Relaxed structures: P-3m1 NiTe2(0001) on P2/c YTaO4(010)

4 cells of NiTe2(0001) on 2 of YTaO4(010), with [1-100] along [101]; the film is strained by +4.7% and +0.0% in the plane and −3.0% along its normal. The learned potential PET-MAD placed the film on the substrate, for up to three pairs of terminations. DFT then relaxed up to 6 Å on each side of the interface, with the rest of the substrate held and the rest of the film rigid, and the same atoms of each slab alone.

The interface (12 Ni, 64 O, 16 Ta, 24 Te and 16 Y atoms), relaxed in r2SCAN+rVV10:
132
Lattice="-4.5068 5.2583 0 -5.7097 -5.2583 0 0 0 50.4" pbc="T T F"
O -3.982 -2.853 7.084
O -6.535 0.232 7.085
O -1.427 0.232 7.085
O -3.381 2.405 7.084
Y -5.26 -1.312 8.04
Y -4.659 3.946 8.04
Ta -7.515 1.316 8.198
Ta -2.406 1.316 8.198
O -6.75 -2.706 8.945
O -8.877 0.078 8.942
O -3.769 0.078 8.942
O -6.148 2.552 8.945
O -4.029 -2.571 9.748
O -6.49 -0.059 9.748
O -1.382 -0.059 9.748
O -3.428 2.687 9.748
Ta -7.813 -1.315 10.443
Ta -2.705 -1.315 10.443
Y -5.559 -3.943 10.796
Y -4.958 1.315 10.796
O -6.641 -2.131 11.63
O -8.987 -0.499 11.628
O -3.879 -0.499 11.628
O -6.039 3.128 11.63
O -4.187 -3.151 12.533
O -6.33 0.522 12.533
O -1.222 0.522 12.533
O -3.585 2.107 12.533
Y -5.259 -1.315 13.36
Y -4.657 3.944 13.36
Ta -7.512 1.315 13.747
Ta -2.404 1.315 13.747
O -6.782 -2.669 14.468
O -8.843 0.04 14.468
O -3.735 0.04 14.468
O -6.181 2.59 14.468
O -4.036 -2.589 15.142
O -6.481 -0.04 15.142
O -1.373 -0.04 15.142
O -3.434 2.669 15.142
Ta -7.813 -1.315 15.863
Ta -2.705 -1.315 15.863
Y -5.559 -3.944 16.25
Y -4.958 1.315 16.25
O -6.631 -2.107 17.077
O -8.994 -0.522 17.077
O -3.886 -0.522 17.077
O -6.03 3.151 17.077
O -4.187 -3.151 17.965
O -6.33 0.522 17.965
O -1.222 0.522 17.965
O -3.585 2.107 17.965
Y -5.259 -1.315 18.792
Y -4.657 3.944 18.792
Ta -7.512 1.315 19.178
Ta -2.404 1.315 19.178
O -6.782 -2.669 19.899
O -8.843 0.04 19.899
O -3.735 0.04 19.899
O -6.181 2.59 19.899
O -4.036 -2.589 20.574
O -6.481 -0.04 20.574
O -1.373 -0.04 20.574
O -3.434 2.669 20.574
Ta -7.813 -1.315 21.295
Ta -2.705 -1.315 21.295
Y -5.559 -3.944 21.681
Y -4.958 1.315 21.681
O -6.631 -2.107 22.508
O -8.994 -0.522 22.508
O -3.886 -0.522 22.508
O -6.03 3.151 22.508
O -4.176 -3.129 23.412
O -6.34 0.501 23.412
O -1.234 0.501 23.414
O -3.576 2.128 23.412
Y -5.261 -1.315 24.242
Y -4.656 3.944 24.242
Ta -7.512 1.313 24.605
Ta -2.406 1.315 24.607
O -6.797 -2.668 25.287
O -8.829 0.037 25.281
O -3.725 0.037 25.292
O -6.196 2.593 25.289
O -4.08 -2.574 26.091
O -1.335 -0.053 26.093
O -6.444 -0.05 26.095
O -3.475 2.676 26.092
Ta -7.815 -1.315 26.802
Ta -2.708 -1.315 26.789
Y -5.563 -3.941 27.055
Y -4.958 1.313 27.065
O -6.838 -2.368 27.944
O -8.807 -0.266 27.926
O -3.671 -0.256 27.947
O -6.25 2.878 27.937
Te -5.517 -3.958 30.545
Te -6.335 0.001 30.513
Te -3.523 2.574 30.512
Te -2.645 -1.345 30.663
Ni -4.877 -1.76 31.818
Ni -8.557 -0.463 31.771
Ni -2.023 0.873 31.819
Ni -5.694 2.155 31.847
Te -7.1 -2.174 33.102
Te -4.217 0.416 33.076
Te -7.915 1.732 33.073
Te -5.05 4.366 33.071
Te -5.69 -3.875 35.75
Te -2.835 -1.246 35.75
Te -6.516 0.069 35.75
Te -3.661 2.698 35.75
Ni -5.028 -1.683 37.014
Ni -8.709 -0.368 37.014
Ni -2.173 0.946 37.014
Ni -5.854 2.261 37.014
Te -7.218 -2.124 38.277
Te -4.363 0.506 38.277
Te -8.044 1.82 38.277
Te -5.189 4.449 38.277
Te -5.812 -3.881 40.933
Te -2.957 -1.252 40.933
Te -6.638 0.063 40.933
Te -3.783 2.692 40.933
Ni -5.162 -1.692 42.172
Ni -8.842 -0.377 42.172
Ni -2.307 0.938 42.172
Ni -5.988 2.252 42.172
Te -7.371 -2.129 43.449
Te -4.516 0.5 43.449
Te -8.197 1.814 43.449
Te -5.342 4.444 43.449

The strained slab of P-3m1 NiTe2(0001) alone (12 Ni and 24 Te atoms), relaxed in r2SCAN+rVV10:
36
Lattice="-4.5068 5.2583 0 -5.7097 -5.2583 0 0 0 25.92" pbc="T T F"
Te -5.528 -3.989 6.504
Te -2.673 -1.36 6.504
Te -6.354 -0.045 6.504
Te -3.499 2.584 6.504
Ni -4.879 -1.796 7.773
Ni -8.56 -0.482 7.773
Ni -2.024 0.833 7.773
Ni -5.705 2.148 7.773
Te -7.092 -2.224 9.034
Te -4.237 0.405 9.034
Te -7.918 1.72 9.034
Te -5.063 4.349 9.034
Te -5.674 -3.962 11.702
Te -2.819 -1.333 11.702
Te -6.5 -0.018 11.702
Te -3.645 2.611 11.702
Ni -5.012 -1.77 12.967
Ni -8.692 -0.455 12.967
Ni -2.157 0.859 12.967
Ni -5.838 2.174 12.967
Te -7.202 -2.21 14.229
Te -4.347 0.419 14.229
Te -8.028 1.734 14.229
Te -5.173 4.363 14.229
Te -5.796 -3.967 16.886
Te -2.941 -1.338 16.886
Te -6.622 -0.024 16.886
Te -3.767 2.606 16.886
Ni -5.145 -1.778 18.125
Ni -8.826 -0.464 18.125
Ni -2.291 0.851 18.125
Ni -5.971 2.165 18.125
Te -7.355 -2.216 19.401
Te -4.5 0.413 19.401
Te -8.181 1.728 19.401
Te -5.326 4.357 19.401
